Relaxed structures from a DFT study of interstitial O near the interface of amorphous Al2O3 on amorphous InGa3Zn2O8

They can include metastable forms and reference structures, such as a clean host or a free molecule. Learned potentials proposed many of the starting structures, and made any amorphous part.

A periodic cell (Al52Ga30In10O159Zn20), relaxed in r2SCAN:
271
Lattice="11 0 0 0 11 0 0 0 25.3497" pbc="T T T"
Ga 8.356 3.908 0.221
O 7.854 9.363 0.211
O 0.278 9.901 0.284
In 2.507 3.885 0.424
Zn 7.534 0.313 0.686
Zn 3.603 0.645 0.666
O 5.589 7.189 0.73
Ga 9.576 9.08 0.914
Ga 5.524 5.227 0.953
Ga 3.424 7.331 1.005
O 8.94 5.479 1.125
O 5.765 3.187 1.193
O 3.667 5.457 1.152
In 10.975 6.183 1.235
O 1.502 7.716 1.188
O 8.963 2.849 1.622
O 2.987 2.265 1.658
Zn 10.905 2.869 1.699
O 3.283 10.081 1.725
O 0.342 0.987 1.766
Zn 1.432 9.678 1.904
O 8.963 10.541 2.111
O 6.252 0.339 2.16
O 0.771 4.465 2.332
O 9.861 7.791 2.322
Ga 6 2.081 2.597
Zn 8.289 6.41 2.725
O 5.994 5.5 2.789
O 3.905 7.797 2.792
Ga 10.266 0.344 3.142
O 7.239 7.984 3.083
Zn 8.646 3.698 3.288
Ga 5.604 7.276 3.33
Ga 2.824 1.971 3.434
In 7.266 9.996 3.442
Ga 3.832 9.828 3.453
O 0.367 9.814 3.597
O 7.246 2.45 3.908
O 4.627 2.524 3.861
Zn 4.779 4.557 3.905
O 0.968 6.737 3.878
Ga 10.694 8.056 3.965
O 2.841 0.312 4.123
Ga 1.279 4.842 4.069
O 9.941 1.832 4.248
O 8.695 5.28 4.291
Zn 2.808 7.138 4.38
O 5.412 9.738 4.367
O 1.742 2.913 4.544
O 3.112 5.193 4.677
O 8.671 10.63 4.892
Ga 8.254 1.46 5.142
O 2.975 8.911 5.081
Zn 1.593 10.31 5.14
O 5.168 7.217 5.171
Ga 5.503 2.434 5.559
Zn 0.049 2.708 5.649
O 5.886 4.266 5.607
O 10.023 7.958 5.645
O 0.579 4.681 5.814
O 6.605 1.033 6.009
Ga 4.685 8.878 5.999
In 7.754 5.147 6.185
O 8.329 2.932 6.44
Zn 4.79 5.87 6.424
In 2.487 3.908 6.564
Zn 10.759 6.264 6.606
O 4.068 2.459 6.729
In 9.071 9.517 6.678
O 0.497 10.293 6.668
O 9.676 2.619 7.023
O 4.586 10.461 7.019
O 7.02 9.09 7.125
Ga 6.392 10.812 7.444
O 1.176 2.424 7.478
O 9.171 5.763 7.496
O 1.319 7.051 7.484
O 6.307 6.008 7.66
Ga 0.819 8.742 7.748
Zn 1.535 0.524 7.778
O 3.65 5.134 7.781
O 4.214 8.059 7.822
O 8.6 0.151 8.106
Ga 4.432 1.927 8.442
O 10.09 8.895 8.498
In 8.036 2.234 8.642
O 6.123 1.22 8.694
Zn 2.872 6.739 8.732
Ga 3.876 9.814 8.682
In 6.176 7.825 8.793
O 2.009 9.583 8.823
O 3.196 0.713 8.94
Ga 5.447 4.836 8.976
Ga 0.336 2.751 9.123
O 7.127 4.031 9.181
Zn 8.78 5.146 9.269
O 0.191 0.858 9.617
O 5.538 9.734 9.613
O 4.473 3.309 9.653
O 9.667 3.263 9.655
Ga 9.549 10.889 9.748
O 1.57 3.965 9.821
Ga 9.509 7.913 9.947
O 4.87 6.314 9.984
O 7.784 7.327 9.991
Zn 1.862 0.062 10.348
O 10.071 6.241 10.387
Zn 6.301 0.261 10.574
O 8.221 1.016 10.583
O 2.087 6.934 10.623
Ga 3.046 3.357 10.804
O 9.795 9.482 11.006
In 0.735 5.384 11.214
O 2.976 9.81 11.268
O 2.423 1.748 11.482
In 9.195 2.605 11.723
Zn 7.859 6.307 11.747
Ga 4.449 6.364 11.782
Ga 2.197 8.3 11.887
O 3.529 4.671 12.039
O 5.315 1.04 12.056
O 0.036 3.529 12.125
O 8.226 4.468 12.163
O 6.095 6.898 12.428
Zn 3.661 0.181 12.475
O 10.299 1.042 12.831
Ga 1.066 1.571 12.782
Ga 9.865 9.126 12.863
O 3.508 7.495 12.967
O 8.525 7.84 12.978
O 0.646 8.357 13.005
O 0.676 5.67 13.316
Ga 6.193 1.872 13.404
O 1.978 0.064 13.477
Ga 6.765 8.245 13.543
O 8.039 2.115 13.634
O 5.995 3.683 13.677
Zn 4.109 4.125 13.764
Al 7.842 4.098 13.843
O 6.598 10.043 13.772
Al 0.191 4.082 13.89
O 1.409 2.788 14.057
Al 0.735 7.094 14.289
O 9.726 10.026 14.462
Ga 9.465 0.942 14.596
O 9.553 4.029 14.609
O 7.518 5.615 14.802
Al 3.776 7.524 14.804
O 4.225 5.719 14.999
O 5.54 1.368 15.118
O 5.791 7.627 15.093
O 3.417 9.323 15.087
Al 2.048 10.489 15.117
O 2.131 6.846 15.282
Al 6.506 10.851 15.309
O 10.371 7.296 15.353
O 3.337 3.448 15.525
Al 5.896 5.802 15.621
Al 8.808 6.505 15.726
Al 1.54 2.523 15.825
O 8.092 0.385 15.919
O 10.582 1.915 15.897
O 0.87 4.318 15.857
Al 2.573 5.159 15.854
O 2.353 0.958 16.043
Al 9.991 9.008 15.972
O 0.733 9.67 16.03
O 8.302 8.222 16.093
Al 4.841 2.709 16.166
Al 9.857 3.574 16.387
O 5.864 4.141 16.481
O 5.788 9.819 16.517
Al 6.631 8.225 16.741
Al 4.121 9.376 16.731
O 9.053 5.201 16.94
O 8.162 2.889 16.965
O 4.127 7.665 17.024
O 6.738 6.385 17.184
Al 7.38 4.445 17.366
Al 8.051 1.226 17.48
O 2.666 5.321 17.604
O 4.407 1.962 17.663
O 2.982 10.212 17.662
O 1.65 2.59 17.762
Al 1.231 9.645 17.758
Al 2.784 1.041 17.911
Al 2.952 6.994 18.148
O 10.275 9.14 18.085
O 10.426 3.493 18.19
O 1.492 7.98 18.232
O 6.628 0.632 18.336
Al 1.291 4.357 18.341
O 9.457 0.836 18.483
Al 0.024 1.821 18.517
O 6.94 8.558 18.467
O 0.998 0.233 18.569
O 0.221 5.754 18.586
Al 9.562 5.083 18.946
Al 7.343 6.855 18.934
Al 10.849 7.46 18.949
O 7.606 4.801 19.089
O 9.091 6.891 19.083
Al 5.232 1.577 19.214
Al 9.548 10.264 19.337
Al 6.472 10.081 19.384
O 3.491 0.961 19.671
O 4.821 9.37 19.659
O 3.549 6.814 19.78
O 6.06 2.929 20.13
O 1.975 4.26 20.069
O 6.054 6.46 20.095
O 0.567 1.915 20.235
O 8.056 10.096 20.228
Al 1.082 0.169 20.467
Al 6.241 4.718 20.523
O 5.807 0.481 20.628
Al 4.999 7.848 20.643
O 2.2 9.76 20.589
O 9.881 4.718 20.669
O 0.28 7.518 20.673
Al 3.876 10.494 20.673
Al 3.031 5.509 20.823
O 10.539 10.334 20.762
Al 1.392 3.044 21.243
O 4.459 4.614 21.387
Al 6.663 1.835 21.483
Al 0.13 5.848 21.532
Al 1.822 8.167 21.53
O 6.342 8.597 21.625
O 1.885 6.259 21.931
O 3.679 8.205 21.89
Al 7.703 9.582 21.892
O 8.344 2.353 21.971
O 7.277 4.888 22.03
Al 8.967 4.224 22.141
O 1.095 0.422 22.266
O 2.771 2.459 22.25
O 0.49 3.98 22.398
O 4.003 10.94 22.483
Al 10.719 10.19 22.585
Al 4.213 3.405 22.66
O 9.191 9.065 22.716
O 5.709 2.474 22.843
O 9.863 6.043 22.765
O 7.197 0.107 22.856
Al 2.567 0.833 23.043
O 0.911 8.845 23.035
Al 6.65 5.769 23.443
O 5.076 6.391 23.439
Al 8.532 1.371 23.465
Al 9.316 7.48 23.547
Al 4.282 7.91 23.49
Al 5.464 10.802 23.519
O 10.032 0.484 23.878
O 9.319 3.77 23.941
O 7.649 7.113 24.044
Al 0.085 3.968 24.075
O 5.446 9.146 24.152
O 4.096 3.492 24.42
O 2.952 8.016 24.642
O 2.151 0.557 24.697
Al 5.754 2.604 24.762
O 6.686 4.581 24.826
Al 1.128 8.396 24.779
O 5.176 0.867 24.895
O 7.583 1.925 24.869
O 0.968 5.167 24.998
O 10.338 7.71 24.983
O 0.555 2.601 25.096
Al 6.637 8.191 25.068
Al 0.444 0.754 25.24

A periodic cell (Al52Ga30In10O159Zn20), relaxed in r2SCAN:
271
Lattice="11 0 0 0 11 0 0 0 25.3497" pbc="T T T"
Ga 8.441 3.816 0.13
O 7.936 9.385 0.254
O 0.336 9.906 0.27
In 2.6 3.939 0.401
Zn 7.693 0.382 0.736
Zn 3.642 0.722 0.712
O 5.972 7.126 0.941
Ga 9.656 9.08 0.924
Ga 5.656 5.205 0.991
O 9.005 5.387 1.033
O 3.788 5.501 1.122
Ga 3.341 7.319 1.061
O 5.835 3.181 1.22
In 10.996 6.168 1.192
O 1.498 7.734 1.198
O 9.164 2.66 1.402
Zn 0.117 2.871 1.605
O 0.477 0.974 1.737
O 3.015 2.352 1.702
O 3.352 10.148 1.772
Zn 1.503 9.769 1.901
O 6.423 0.42 2.207
O 9.083 10.532 2.156
O 0.833 4.504 2.301
O 9.924 7.775 2.323
Zn 8.36 6.375 2.61
Ga 6.088 2.138 2.682
O 3.987 7.818 2.744
O 6.048 5.411 2.878
Ga 10.408 0.363 3.129
Zn 8.952 3.414 3.089
Ga 5.7 7.251 3.184
O 7.384 7.915 3.283
In 7.369 9.968 3.426
Ga 2.815 2.063 3.486
Ga 3.885 9.912 3.504
O 0.467 9.843 3.626
O 1.104 6.805 3.83
O 4.672 2.529 3.919
O 9.022 5.078 3.94
Ga 10.809 8.079 3.948
O 7.381 2.544 3.961
Zn 4.74 4.581 3.96
Ga 1.232 4.927 4.066
O 2.869 0.4 4.152
O 10.002 1.802 4.237
Zn 2.939 7.189 4.419
O 5.506 9.829 4.351
O 1.688 3.007 4.568
O 3.091 5.218 4.717
O 8.605 10.632 5.013
O 5.161 7.216 5.075
O 3.09 8.985 5.065
Ga 8.291 1.468 5.24
Zn 1.706 10.377 5.246
In 7.869 4.691 5.579
Ga 5.371 2.418 5.684
Zn 10.798 2.919 5.7
O 5.851 4.244 5.688
O 10.214 8.054 5.672
O 0.43 4.817 5.779
Ga 4.901 8.918 5.976
O 6.658 1.242 6.235
Zn 4.889 5.973 6.445
O 8.815 2.87 6.453
In 2.403 4.016 6.526
O 8.588 6.228 6.713
In 8.868 9.323 6.682
O 3.899 2.488 6.771
Zn 10.544 6.327 6.797
O 0.61 10.403 6.758
O 4.584 10.546 6.962
O 6.808 9.066 7.051
O 0.85 2.732 7.445
O 1.249 7.049 7.427
Ga 6.362 10.835 7.585
O 3.646 5.22 7.729
O 4.233 8.063 7.716
Ga 0.784 8.8 7.714
O 6.243 6.068 7.816
Zn 1.064 0.868 7.952
O 8.402 0.055 8.138
O 10.023 8.679 8.378
Ga 4.219 1.869 8.478
In 7.897 2.256 8.451
O 10.136 5.303 8.502
Zn 8.117 5.561 8.512
Ga 3.767 9.841 8.514
O 2.935 0.636 8.837
O 5.954 1.282 8.77
Ga 0.008 3.711 8.837
Zn 2.784 6.868 8.761
In 6.018 7.862 8.95
O 2.083 9.182 8.944
O 6.974 4.031 9.017
Ga 5.22 4.808 8.972
O 9.627 2.75 9.512
O 5.447 9.812 9.536
O 0.107 0.426 9.61
O 4.258 3.3 9.635
O 1.512 4.247 9.798
O 7.812 7.162 9.763
Ga 9.36 10.977 9.852
O 4.734 6.33 9.991
Ga 9.479 7.935 9.959
Zn 1.731 10.81 10.319
Zn 6.163 0.33 10.613
O 8.018 1.026 10.639
O 2.097 6.982 10.696
Ga 2.846 3.423 10.815
O 9.498 9.497 11.023
In 0.645 5.57 11.24
O 9.995 6.722 11.162
O 2.961 9.839 11.355
O 2.311 1.784 11.458
In 9.106 2.624 11.613
Zn 8.018 6.3 11.786
Ga 4.417 6.358 11.817
O 10.913 3.654 11.98
O 3.507 4.67 12.049
Ga 2.207 8.319 11.972
O 5.215 1.1 12.099
O 8.125 4.411 12.169
O 6.111 6.954 12.296
Zn 3.555 0.286 12.487
O 10.23 1.143 12.789
Ga 1.005 1.576 12.771
Ga 9.807 9.012 12.83
O 3.516 7.488 13.03
O 8.454 7.793 13.14
O 0.648 8.371 13.071
Ga 6.152 1.862 13.442
O 0.737 5.642 13.387
O 1.895 0.102 13.504
Ga 6.688 8.244 13.528
O 7.991 2.111 13.68
O 5.943 3.669 13.739
Al 0.057 4.081 13.704
Zn 4.057 4.106 13.764
O 6.534 10.046 13.773
Al 7.796 4.056 13.862
O 1.269 2.85 14.055
Al 0.736 7.082 14.332
O 9.707 10.031 14.385
Ga 9.421 0.948 14.557
O 9.545 4.058 14.609
O 7.481 5.572 14.826
Al 3.757 7.508 14.866
O 4.198 5.694 15.025
O 5.763 7.601 15.088
O 3.357 9.321 15.097
Al 1.982 10.482 15.126
O 5.515 1.348 15.155
O 2.111 6.832 15.35
Al 6.491 10.839 15.317
O 10.346 7.291 15.351
O 3.29 3.415 15.51
Al 5.868 5.769 15.641
Al 8.781 6.494 15.708
Al 1.464 2.503 15.83
O 8.093 0.341 15.925
O 10.547 1.904 15.877
Al 2.565 5.133 15.884
Al 9.939 9.014 15.887
O 2.304 0.946 16.046
O 0.878 4.277 16.139
O 8.281 8.217 16.102
O 0.664 9.673 16.051
Al 4.807 2.697 16.173
Al 9.874 3.577 16.394
O 5.832 4.122 16.524
O 5.765 9.808 16.523
Al 6.603 8.21 16.739
Al 4.09 9.396 16.722
O 8.157 2.874 16.943
O 9.046 5.197 16.944
O 4.128 7.68 17.009
O 6.721 6.375 17.193
Al 7.378 4.422 17.364
Al 8.067 1.212 17.472
O 2.728 5.317 17.626
O 4.374 1.937 17.668
O 2.948 10.197 17.676
O 1.621 2.522 17.812
Al 1.181 9.619 17.779
Al 2.751 1.02 17.924
Al 2.969 6.995 18.146
O 10.382 3.459 18.227
Al 1.277 4.341 18.221
O 1.496 7.956 18.24
O 10.288 9.112 18.174
O 6.632 0.631 18.334
O 9.449 0.819 18.513
O 6.946 8.55 18.463
O 0.98 0.198 18.618
Al 0.016 1.808 18.58
O 0.223 5.731 18.612
Al 7.35 6.848 18.926
Al 9.563 5.049 18.96
Al 10.847 7.441 18.959
O 7.604 4.772 19.092
O 9.093 6.859 19.115
Al 5.219 1.566 19.205
Al 6.491 10.079 19.364
Al 9.561 10.252 19.377
O 3.487 0.939 19.692
O 4.859 9.352 19.699
O 3.581 6.83 19.777
O 2.02 4.239 20.01
O 6.037 2.923 20.13
O 6.079 6.455 20.107
O 0.578 1.885 20.291
O 8.054 10.059 20.252
Al 1.116 0.139 20.497
Al 6.256 4.71 20.515
O 5.808 0.469 20.623
O 2.245 9.73 20.626
O 9.883 4.682 20.69
O 0.296 7.487 20.69
Al 5.021 7.829 20.668
Al 3.919 10.491 20.697
Al 3.056 5.488 20.768
O 10.555 10.328 20.803
Al 1.48 3.033 21.201
O 4.485 4.64 21.412
Al 6.651 1.82 21.465
Al 0.168 5.788 21.535
Al 1.868 8.139 21.544
O 6.352 8.538 21.708
O 8.341 2.305 21.929
O 1.925 6.252 21.886
O 3.723 8.147 21.941
Al 7.718 9.539 21.917
O 7.291 4.871 22.034
Al 8.947 4.144 22.105
O 2.837 2.424 22.235
O 1.151 0.377 22.304
O 0.626 4.011 22.356
O 4.065 10.896 22.52
Al 10.754 10.164 22.602
Al 4.253 3.398 22.657
O 9.227 9.042 22.725
O 5.74 2.462 22.842
O 9.954 6.013 22.805
O 7.221 0.061 22.88
O 0.946 8.809 23.045
Al 2.632 0.81 23.054
Al 8.556 1.329 23.429
Al 6.706 5.756 23.468
Al 9.388 7.458 23.541
Al 4.346 7.904 23.54
O 5.139 6.386 23.625
Al 5.51 10.77 23.589
O 10.064 0.468 23.873
O 9.403 3.691 23.851
Al 0.162 3.978 24.012
O 7.724 7.1 24.037
O 5.508 9.116 24.251
O 4.151 3.486 24.419
O 2.227 0.543 24.714
O 3.005 8.023 24.688
O 7.617 1.92 24.825
Al 5.804 2.6 24.764
O 6.757 4.523 24.808
Al 1.17 8.403 24.785
O 5.21 0.877 24.925
O 0.656 2.598 25.018
O 1.037 5.17 24.971
O 10.385 7.708 24.992
Al 6.756 8.167 25.11
Al 0.506 0.754 25.192

A periodic cell (Al52Ga30In10O159Zn20, charge +1, net moment 1 μB), relaxed in r2SCAN:
271
Lattice="11 0 0 0 11 0 0 0 25.3497" pbc="T T T"
Ga 8.349 3.858 0.238
O 7.847 9.391 0.217
O 0.245 9.921 0.261
In 2.523 3.933 0.399
Zn 7.509 0.326 0.708
Zn 3.596 0.73 0.666
O 5.816 7.181 0.935
Ga 9.557 9.11 0.913
Ga 5.561 5.236 0.97
O 3.692 5.505 1.131
Ga 3.237 7.324 1.05
O 5.753 3.183 1.204
O 8.88 5.425 1.231
In 10.88 6.179 1.184
O 1.397 7.724 1.233
O 9.019 2.8 1.616
O 2.923 2.329 1.67
Zn 10.97 2.881 1.677
O 3.275 10.148 1.708
O 0.347 0.976 1.753
Zn 1.406 9.972 1.872
O 8.958 10.558 2.136
O 6.266 0.369 2.207
O 9.825 7.798 2.304
O 0.717 4.526 2.352
Ga 6.031 2.118 2.633
O 3.874 7.836 2.739
O 5.993 5.442 2.834
Zn 8.282 6.404 2.839
Ga 5.609 7.271 3.133
Ga 10.219 0.435 3.162
Zn 8.74 3.688 3.269
O 7.269 7.975 3.281
Ga 3.824 9.875 3.428
Ga 2.787 2.032 3.452
In 7.271 10.008 3.482
O 0.365 9.919 3.584
O 4.611 2.526 3.862
O 7.272 2.525 3.934
Ga 10.722 8.173 3.86
Zn 4.748 4.577 3.955
O 2.838 0.361 4.108
Ga 1.242 4.794 4.088
O 0.909 6.763 4.108
O 9.972 1.927 4.279
O 8.737 5.228 4.394
Zn 2.847 7.129 4.354
O 5.389 9.799 4.382
O 1.703 2.939 4.594
O 3.052 5.181 4.682
O 8.661 10.744 4.902
O 5.045 7.196 5.044
O 2.932 8.94 5.018
Zn 1.596 10.366 5.127
Ga 8.256 1.566 5.203
O 10.025 8.132 5.54
Ga 5.37 2.384 5.582
O 5.794 4.191 5.678
Zn 10.69 2.897 5.879
O 0.481 4.703 5.854
Ga 4.622 8.845 5.918
O 6.605 1.13 6.082
In 7.727 4.86 6.183
Zn 0.042 6.548 6.172
Zn 4.825 5.934 6.42
O 8.709 2.884 6.527
In 2.427 3.884 6.557
In 9.159 9.641 6.671
O 0.62 10.339 6.733
O 3.941 2.363 6.758
O 4.556 10.412 6.991
O 7.149 9.154 7.213
O 1.405 7.127 7.436
Ga 6.334 10.787 7.374
O 0.921 2.499 7.464
O 6.424 5.97 7.576
Zn 1.557 0.669 7.736
O 3.678 5.104 7.741
O 9.653 6.559 7.738
O 4.308 7.993 7.731
Ga 0.9 8.804 7.818
O 9.126 5.352 7.851
O 8.864 0.289 8.028
Ga 4.434 1.869 8.463
In 8.03 2.188 8.534
O 10.164 9.005 8.545
O 6.121 1.132 8.693
Zn 2.931 6.741 8.701
Ga 3.912 9.731 8.667
In 6.252 7.786 8.77
O 3.148 0.667 8.884
Ga 5.439 4.793 8.918
O 2.122 9.383 9
O 7.089 3.948 9.139
Ga 0.366 2.708 9.264
O 9.638 3.146 9.617
O 4.477 3.266 9.638
O 5.532 9.653 9.623
O 0.278 0.822 9.688
Ga 9.632 10.825 9.719
O 1.624 3.928 9.832
Zn 8.662 4.959 9.88
O 4.929 6.283 9.915
Ga 9.587 7.826 9.88
O 7.856 7.215 9.96
Zn 1.935 10.986 10.363
O 8.239 0.908 10.54
O 10.171 6.212 10.476
Zn 6.328 0.188 10.579
O 2.305 6.886 10.691
Ga 3.094 3.303 10.833
O 9.796 9.408 10.999
In 0.858 5.368 11.243
O 3.05 9.799 11.352
O 2.449 1.71 11.496
In 9.196 2.463 11.714
Ga 4.317 6.415 11.688
Zn 7.753 6.421 11.834
Ga 2.207 8.325 11.945
O 5.321 1.049 12.015
O 8.22 4.503 12.022
O 3.511 4.665 12.021
O 10.997 3.501 12.075
O 5.975 7.013 12.353
Zn 3.707 0.167 12.546
O 10.315 0.985 12.836
Ga 1.086 1.513 12.787
Ga 9.837 9.102 12.85
O 3.456 7.469 13.03
O 8.437 7.881 13.013
O 0.62 8.314 12.989
O 0.726 5.622 13.323
Ga 6.182 1.888 13.37
O 1.989 0.031 13.497
Ga 6.66 8.306 13.529
O 8.037 2.125 13.56
O 6.01 3.709 13.591
Al 7.844 4.123 13.748
Al 0.166 4.044 13.846
Zn 4.131 4.173 13.754
O 6.516 10.099 13.758
O 1.38 2.762 14.04
Al 0.735 7.061 14.285
O 9.712 10.006 14.455
Ga 9.469 0.915 14.602
O 9.529 4.028 14.553
O 7.503 5.631 14.731
Al 3.749 7.515 14.849
O 4.214 5.718 15.017
O 5.52 1.407 15.089
O 5.775 7.637 15.09
O 3.406 9.319 15.108
Al 2.04 10.477 15.143
O 2.102 6.833 15.319
O 10.35 7.283 15.313
Al 6.467 10.884 15.308
O 3.314 3.45 15.502
Al 5.896 5.806 15.601
Al 8.781 6.508 15.695
Al 1.516 2.514 15.816
O 8.067 0.403 15.893
O 10.562 1.911 15.875
O 0.833 4.294 15.853
Al 2.545 5.143 15.857
O 2.338 0.956 16.047
Al 9.986 8.988 15.959
O 0.716 9.662 16.038
O 8.3 8.225 16.093
Al 4.816 2.723 16.16
Al 9.855 3.585 16.361
O 5.867 4.139 16.446
O 5.775 9.83 16.515
Al 6.63 8.235 16.727
Al 4.112 9.374 16.749
O 9.038 5.199 16.901
O 8.161 2.888 16.952
O 4.11 7.659 17.021
O 6.739 6.387 17.156
Al 7.376 4.437 17.349
Al 8.047 1.229 17.469
O 2.65 5.306 17.606
O 4.392 1.968 17.657
O 2.968 10.21 17.671
O 1.63 2.584 17.762
Al 1.212 9.637 17.77
Al 2.766 1.042 17.914
Al 2.937 6.982 18.148
O 10.267 9.132 18.098
O 10.406 3.489 18.186
O 1.48 7.972 18.236
O 6.619 0.643 18.328
Al 1.279 4.347 18.352
O 9.444 0.825 18.478
Al 0.006 1.819 18.527
O 6.926 8.561 18.455
O 0.988 0.23 18.577
O 0.21 5.744 18.602
Al 9.548 5.074 18.948
Al 7.332 6.855 18.917
Al 10.836 7.454 18.953
O 7.589 4.802 19.073
O 9.079 6.883 19.074
Al 5.218 1.591 19.208
Al 9.532 10.255 19.341
Al 6.464 10.091 19.365
O 3.483 0.968 19.671
O 4.825 9.371 19.684
O 3.537 6.818 19.783
O 6.027 2.95 20.135
O 1.98 4.252 20.073
O 6.048 6.472 20.09
O 0.558 1.912 20.242
O 8.034 10.08 20.233
Al 1.079 0.163 20.47
Al 6.23 4.735 20.524
O 5.797 0.496 20.625
O 2.21 9.758 20.612
O 9.855 4.713 20.674
O 0.266 7.522 20.677
Al 4.987 7.849 20.663
Al 3.882 10.513 20.68
Al 3.017 5.516 20.829
O 10.53 10.335 20.761
Al 1.391 3.038 21.245
O 4.456 4.658 21.43
Al 6.638 1.854 21.48
Al 0.114 5.846 21.522
Al 1.812 8.159 21.543
O 6.315 8.575 21.686
O 1.863 6.253 21.934
O 3.672 8.155 21.93
Al 7.677 9.574 21.899
O 8.318 2.358 21.982
O 7.254 4.905 22.041
O 2.773 2.452 22.25
Al 8.944 4.234 22.151
O 1.089 0.418 22.273
O 0.487 3.981 22.392
O 4.006 10.927 22.501
Al 10.706 10.187 22.576
Al 4.205 3.409 22.663
O 9.178 9.071 22.71
O 9.858 6.044 22.763
O 7.176 0.091 22.877
O 5.7 2.484 22.851
Al 2.566 0.826 23.044
O 0.891 8.842 23.046
Al 8.499 1.352 23.458
Al 6.643 5.768 23.474
Al 9.306 7.487 23.526
Al 4.256 7.911 23.545
O 5.077 6.406 23.639
Al 5.456 10.778 23.556
O 10.016 0.494 23.861
O 9.309 3.803 23.954
Al 0.073 3.98 24.061
O 7.655 7.112 24.051
O 5.42 9.132 24.229
O 4.09 3.493 24.424
O 2.138 0.574 24.702
O 2.906 8.026 24.687
Al 5.755 2.616 24.765
O 6.691 4.559 24.837
Al 1.08 8.415 24.799
O 5.181 0.877 24.911
O 7.585 1.933 24.878
O 0.955 5.177 24.999
O 10.303 7.715 24.981
O 0.541 2.614 25.08
Al 6.655 8.176 25.099
Al 0.411 0.78 25.187
